Relaxed structures: amorphous Fe59P21Ta15Co5

A learned potential made each cell by melting and quenching, and DFT then relaxed it at 0 K.

A cell of the glass, with its volume free (Co5Fe58P20Ta15), relaxed in r2SCAN:
98
Lattice="10.7419 0 0 0 10.7419 0 0 0 10.7419" pbc="T T T"
P 1.48 2.932 0.044
Fe 4.509 0.249 0.231
Fe 6.369 1.78 0.256
Co 9.927 7.825 0.28
P 8.732 5.872 0.374
Fe 10.315 1.695 0.601
P 8.387 2.949 0.576
Fe 6.395 5.127 0.612
P 4.853 3.243 0.818
P 4.673 6.665 0.97
P 8.356 9.076 0.963
Fe 8.338 0.532 1.071
Ta 1.987 0.684 1.118
Fe 0.311 5.738 1.209
Fe 1.197 8.559 1.38
Fe 6.572 7.73 1.645
Co 2.702 6.348 1.845
Ta 3.766 8.977 1.845
Fe 6.204 10.127 1.822
Fe 2.777 3.255 1.865
Fe 0.397 3.393 2.132
Fe 8.905 4.561 2.147
Fe 6.801 3.354 2.274
Fe 10.578 10.469 2.327
Ta 4.524 1.391 2.602
Fe 4.65 4.644 2.671
Fe 9.231 7.344 2.685
Fe 9.23 1.9 2.878
P 7.024 1.21 2.987
P 1.014 6.92 3.13
Fe 2.163 10.269 3.36
Fe 1.961 4.81 3.536
Ta 8.319 9.681 3.511
Ta 6.853 5.879 3.593
Fe 1.633 1.869 3.747
Fe 4.146 6.877 3.708
Fe 6.011 8.399 3.983
P 4.413 9.988 4.025
P 3.457 3.149 4.186
P 8.29 3.776 4.227
Fe 10.45 3.071 4.545
Fe 10.426 0.585 4.616
Ta 10.143 5.581 4.613
Ta 0.292 8.69 4.652
Fe 6.354 0.19 4.792
Ta 5.907 3.045 4.789
Fe 8.335 7.406 5.125
Fe 3.665 1.087 5.209
Fe 2.205 6.452 5.229
Fe 4.172 4.992 5.251
P 1.678 0.063 5.491
Fe 3.014 8.93 5.453
Fe 8.344 1.854 5.745
Fe 1.715 4.02 5.848
Fe 7.446 4.95 6.006
P 7.055 9.004 6.026
Fe 9.074 9.872 6.018
Ta 5.356 7.089 6.208
P 5.505 1.363 6.522
Co 1.131 1.892 6.526
Fe 4.921 9.862 6.491
P 1.593 7.773 6.878
Fe 10.064 7.767 6.886
P 9.298 5.611 7.008
Fe 3.854 3.016 7.092
P 9.793 0.851 7.241
P 5.534 4.764 7.199
Co 0.771 5.666 7.237
Fe 10.04 3.384 7.306
Fe 7.353 0.151 7.36
Fe 6.877 2.89 7.445
Fe 0.819 9.906 7.436
Fe 2.989 0.54 7.59
Fe 7.699 7.066 7.645
Fe 3.184 5.637 7.677
Fe 3.496 8.304 8.019
Fe 6.218 8.762 8.238
Fe 1.87 3.631 8.44
Co 5.587 1.256 8.722
Ta 8.998 9.194 8.734
P 4.521 10.133 8.882
Ta 0.741 1.321 9.039
Ta 7.761 4.692 8.979
Fe 9.836 6.353 9.117
Ta 5.302 6.453 9.149
Ta 8.448 1.731 9.152
Fe 5.244 3.706 9.236
Fe 0.803 8.151 9.169
P 1.277 5.853 9.447
Fe 3.397 2.006 9.674
Fe 2.452 9.868 9.858
Fe 6.92 10.261 10.024
Fe 10.266 3.987 10.107
Fe 7.504 7.465 10.074
Fe 2.864 7.436 10.298
Fe 5.048 8.648 10.427
Ta 3.238 4.835 10.544
Fe 10.687 10.097 10.477

A cell of the glass, with its volume free (Co5Fe60P22Ta15), relaxed in r2SCAN:
102
Lattice="10.8948 0 0 0 10.8948 0 0 0 10.8948" pbc="T T T"
Fe 6.93 1.855 0.099
Fe 7.282 4.246 0.141
Fe 7.657 6.75 0.146
Ta 4.698 3.592 0.533
P 6.519 8.502 0.786
P 0.619 1.015 0.957
Fe 5.18 6.433 1.029
Co 4.144 8.925 1.088
Fe 10.857 9.689 1.146
Fe 2.408 10.645 1.167
Fe 4.775 0.737 1.26
P 10.761 4.572 1.398
Fe 7.589 0.071 1.518
P 2.836 6.775 1.515
Fe 8.878 2.788 1.649
Fe 2.222 4.578 1.718
Fe 0.296 6.885 1.926
Fe 8.812 8.569 1.948
Fe 8.874 5.77 1.962
P 6.643 4.862 2.124
Fe 6.242 2.567 2.284
Fe 0.638 2.683 2.386
Fe 1.804 8.624 2.454
Fe 9.65 0.636 2.564
Fe 5.937 9.493 2.569
Fe 1.067 0.244 3.112
Fe 3.543 2.085 3.062
Ta 6.856 7.19 3.146
Fe 4.259 7.493 3.169
Ta 4.541 4.777 3.424
P 10.246 9.595 3.548
Ta 3.537 10.157 3.465
P 5.754 0.542 3.571
Fe 7.781 1.565 3.738
Ta 10.56 4.825 3.838
Fe 1.92 6.401 3.802
Fe 9.599 7.354 3.932
P 2.14 4.091 3.969
P 9.696 2.556 4.096
Fe 7.923 9.771 4.081
Fe 7.615 4.812 4.328
Fe 5.688 2.567 4.654
Fe 0.885 2.428 4.812
Fe 1.118 9.136 4.817
P 2.187 0.728 4.991
P 3.091 8.007 5.014
Ta 5.555 9.047 5.217
Fe 5.536 6.498 5.399
Fe 4.372 0.75 5.546
Fe 7.737 7.521 5.568
Ta 9.532 0.617 5.736
Fe 3.288 5.67 5.74
Fe 6.788 0.601 5.791
P 9.22 5.787 5.829
P 5.395 4.314 5.945
Fe 9.85 8.975 5.864
Ta 3.102 3.015 6.106
Ta 0.634 6.754 6.096
Ta 7.996 2.943 6.251
Fe 2.803 9.934 6.31
P 0.531 3.353 6.772
Co 7.726 9.639 6.761
Fe 1.008 0.701 6.989
Fe 7.284 5.321 6.973
Co 3.859 7.845 7.051
Fe 5.482 2.155 7.211
Fe 6.196 7.441 7.628
Fe 0.795 8.908 7.639
Ta 5.152 10.256 7.759
Fe 9.927 4.763 7.88
Ta 1.952 5.098 8.027
Fe 3.234 1.032 8.102
Fe 10.011 2.099 8.142
Ta 8.986 7.625 8.102
Fe 9.792 10.411 8.051
P 4.154 6.157 8.286
P 2.899 9.283 8.445
Ta 7.626 0.878 8.474
Fe 1.558 2.563 8.663
P 0.343 6.818 8.716
Fe 6.751 3.431 8.779
Fe 4.069 3.564 8.764
P 7.081 9.158 8.826
P 7.877 5.619 9.072
Fe 1.048 0.318 9.561
Fe 5.091 1.513 9.579
Fe 5.711 5.468 9.619
Fe 4.776 8.104 9.725
P 10.53 9.318 9.8
P 8.802 2.663 9.992
Fe 3.683 10.455 10.129
P 2.332 3.95 10.316
Fe 9.523 4.853 10.415
Co 3.382 5.888 10.408
Fe 0.905 5.666 10.543
Ta 1.835 8.328 10.54
Fe 8.411 9.374 10.537
Co 6.022 10.331 10.526
Fe 0.156 2.866 10.635
Fe 9.537 0.587 10.681
Fe 2.777 1.771 10.771
Fe 9.989 7.342 10.851

A cell of the glass, with its volume free (Co5Fe58P20Ta15), relaxed in r2SCAN:
98
Lattice="10.7669 0 0 0 10.7669 0 0 0 10.7669" pbc="T T T"
Fe 4.584 3.73 0.115
Fe 4.571 6.147 0.059
Ta 0.167 5.915 0.276
Fe 1.109 8.421 0.441
Fe 3.622 8.572 0.498
Fe 8.299 6.366 0.632
Fe 8.759 3.897 0.733
Fe 1.572 10.712 0.807
P 6.702 3.247 0.904
Fe 9.8 10.61 0.95
P 6.877 10.402 1.008
Fe 2.003 3.939 1.062
P 9.776 8.107 1.077
Fe 7.896 1.46 1.409
Fe 2.335 6.399 1.414
Co 3.123 1.923 1.634
Ta 6.171 8.118 1.713
Ta 0.006 2.438 1.814
Ta 4.335 10.456 2.143
Ta 6.52 5.233 2.316
Fe 5.395 2.257 2.426
Fe 4.242 6.864 2.461
Fe 3.871 4.451 2.594
Co 2.387 8.76 2.68
Fe 0.048 9.459 2.73
Fe 0.496 7.084 2.873
Fe 8.532 7.45 2.914
Ta 9.536 5.03 2.964
Fe 1.46 0.568 3.176
Fe 1.283 4.872 3.186
Fe 6.644 0.107 3.308
Fe 9.276 0.632 3.323
P 2.13 2.854 3.442
Ta 7.861 2.879 3.462
Fe 4.663 8.581 3.929
P 6.898 8.605 4.116
Co 3.922 1.552 4.239
Fe 10.496 2.58 4.334
Fe 5.5 3.676 4.339
P 3.11 10.193 4.444
Fe 5.203 6.046 4.471
Ta 2.498 6.741 4.538
P 9.502 9.045 4.455
Fe 7.557 5.852 4.801
Fe 9.95 6.836 4.99
Fe 1.174 9.157 5.035
P 6.261 1.642 5.143
Fe 10.339 0.273 5.414
P 9.029 4.043 5.369
Ta 3.369 4.213 5.426
Fe 5.437 10.282 5.449
Fe 7.887 10.286 5.518
Ta 1.71 1.721 5.702
Ta 0.634 4.678 5.801
Co 8.499 1.831 5.937
Fe 6.009 7.873 6.072
P 0.888 7.204 6.454
Ta 6.634 3.746 6.608
P 4.433 6.27 6.59
P 8.25 7.134 6.622
Fe 3.403 10.71 6.627
Fe 4.304 2.282 6.761
Fe 3 8.363 6.829
Fe 9.883 8.731 6.789
Fe 10.451 2.52 7.221
Fe 8.714 5.034 7.368
Fe 0.91 10.273 7.355
Ta 6.535 0.868 7.645
Fe 2.465 5.998 7.584
Fe 9.198 0.299 7.663
P 4.971 9.576 7.687
Fe 6.462 6.176 7.82
Fe 2.022 3.5 7.865
P 2.301 1.227 8.056
Ta 7.381 8.952 8.121
Fe 4.439 4.604 8.243
Fe 0.321 5.262 8.326
Fe 0.885 7.76 8.59
Fe 8.306 2.72 8.684
Fe 4.569 7.589 8.723
P 5.605 2.8 8.827
Fe 9.069 7.012 8.9
Fe 2.5 9.564 9.138
Fe 0.366 1.088 9.374
Ta 10.152 9.42 9.464
P 9.185 4.813 9.551
Fe 7.989 0.283 9.781
Fe 6.807 4.746 9.763
Co 2.542 4.877 9.831
P 2.493 7.066 9.897
Fe 0.284 3.444 9.994
P 6.519 7.187 9.984
Fe 5.49 9.666 10.02
Fe 2.506 2.254 10.074
P 3.655 0.241 10.624
P 9.372 1.869 10.583
Fe 5.599 1.39 10.714
Fe 7.983 8.762 10.7

A cell of the glass, with its volume free (Co5Fe60P22Ta15), relaxed in r2SCAN:
102
Lattice="10.881 0 0 0 10.881 0 0 0 10.881" pbc="T T T"
P 7.281 7.258 0.016
Fe 8.127 2.124 0.067
Fe 1.597 3.29 0.358
Co 3.968 0.607 0.497
Co 9.864 4.123 0.564
Ta 7.183 4.672 0.629
Ta 5.375 8.78 0.602
Fe 4.322 3.65 0.705
Fe 10.666 1.785 0.986
Fe 10.673 8.316 0.999
Fe 2.579 7.891 1.106
Fe 8.078 9.19 1.307
P 6.147 2.497 1.445
Ta 0.986 5.83 1.423
Fe 8.948 6.574 1.353
P 8.97 0.395 1.509
Fe 6.468 0.32 1.615
Fe 1.206 10.43 1.555
Fe 4.266 5.923 1.689
Fe 2.298 1.656 2.169
Fe 6.526 6.922 2.234
Fe 3.569 9.869 2.209
Ta 8.458 2.713 2.598
Fe 0.46 3.373 2.638
Fe 2.768 4.128 2.599
P 9.817 4.975 2.684
P 4.533 7.899 2.782
P 1.199 8.233 2.816
Ta 5.694 4.17 3.209
P 8.328 8.055 3.178
Fe 10.723 1.069 3.288
Fe 10.337 9.555 3.274
P 4.338 0.56 3.448
Fe 2.774 6.786 3.535
Fe 8.357 10.738 3.524
Co 10.228 7.01 3.562
Ta 6.22 9.442 3.72
Fe 6.274 1.505 3.788
Ta 7.879 5.616 4.098
Ta 1.98 10.708 4.246
Ta 1.076 5.245 4.502
P 3.709 4.88 4.574
Fe 5.361 6.725 4.605
Fe 3.806 2.429 4.681
Fe 9.835 3.648 4.73
P 9.036 1.528 4.803
Fe 1.302 2.512 4.763
Fe 3.665 8.717 4.824
Fe 7.392 3.194 5.133
Fe 1.041 8.232 5.081
Fe 8.902 8.712 5.3
Fe 7.465 0.109 5.743
P 9.84 6.261 5.693
Fe 10.591 10.707 5.665
Ta 4.532 0.006 5.933
Fe 3.111 6.61 6.091
P 6.014 1.981 6.21
Ta 5.606 4.635 6.33
Fe 6.28 9.014 6.307
Fe 2.87 3.877 6.432
Fe 2.297 1.203 6.491
Fe 7.608 7 6.47
Fe 8.336 4.65 6.728
Fe 2.244 9.483 6.767
P 5.388 7.094 6.934
P 0.228 1.765 7.002
Fe 8.881 2.105 6.974
Ta 0.023 4.224 7.033
Fe 0.842 6.715 6.995
P 10.869 8.797 7.185
Fe 4.385 2.389 7.631
Ta 8.657 9.791 7.774
Fe 6.263 0.392 7.936
Fe 4.294 8.886 7.987
P 2.171 5.233 8.083
Fe 9.475 6.768 8.074
Fe 6.995 3.163 8.311
Fe 0.682 10.788 8.29
Fe 1.89 2.717 8.437
Co 4.058 6.231 8.354
Fe 3.382 0.367 8.506
Fe 6.85 5.689 8.59
Fe 6.794 8.301 8.776
P 8.207 1.124 8.936
Fe 4.919 4.157 9.216
Fe 8.912 4.479 9.165
Ta 10.347 2.375 9.386
Ta 1.323 7.455 9.415
Fe 0.571 4.786 9.575
P 5.13 10.389 9.682
P 3.481 2.363 9.934
Fe 9.068 8.355 10.047
Fe 5.805 1.837 10.071
P 3.725 7.461 10.091
Fe 2.96 9.606 10.259
P 0.699 9.657 10.261
Fe 7.309 10.399 10.281
Fe 1.6 0.944 10.391
P 10.095 6.296 10.388
Fe 9.747 10.776 10.387
Fe 2.873 5.311 10.512
Co 5.453 6.167 10.487
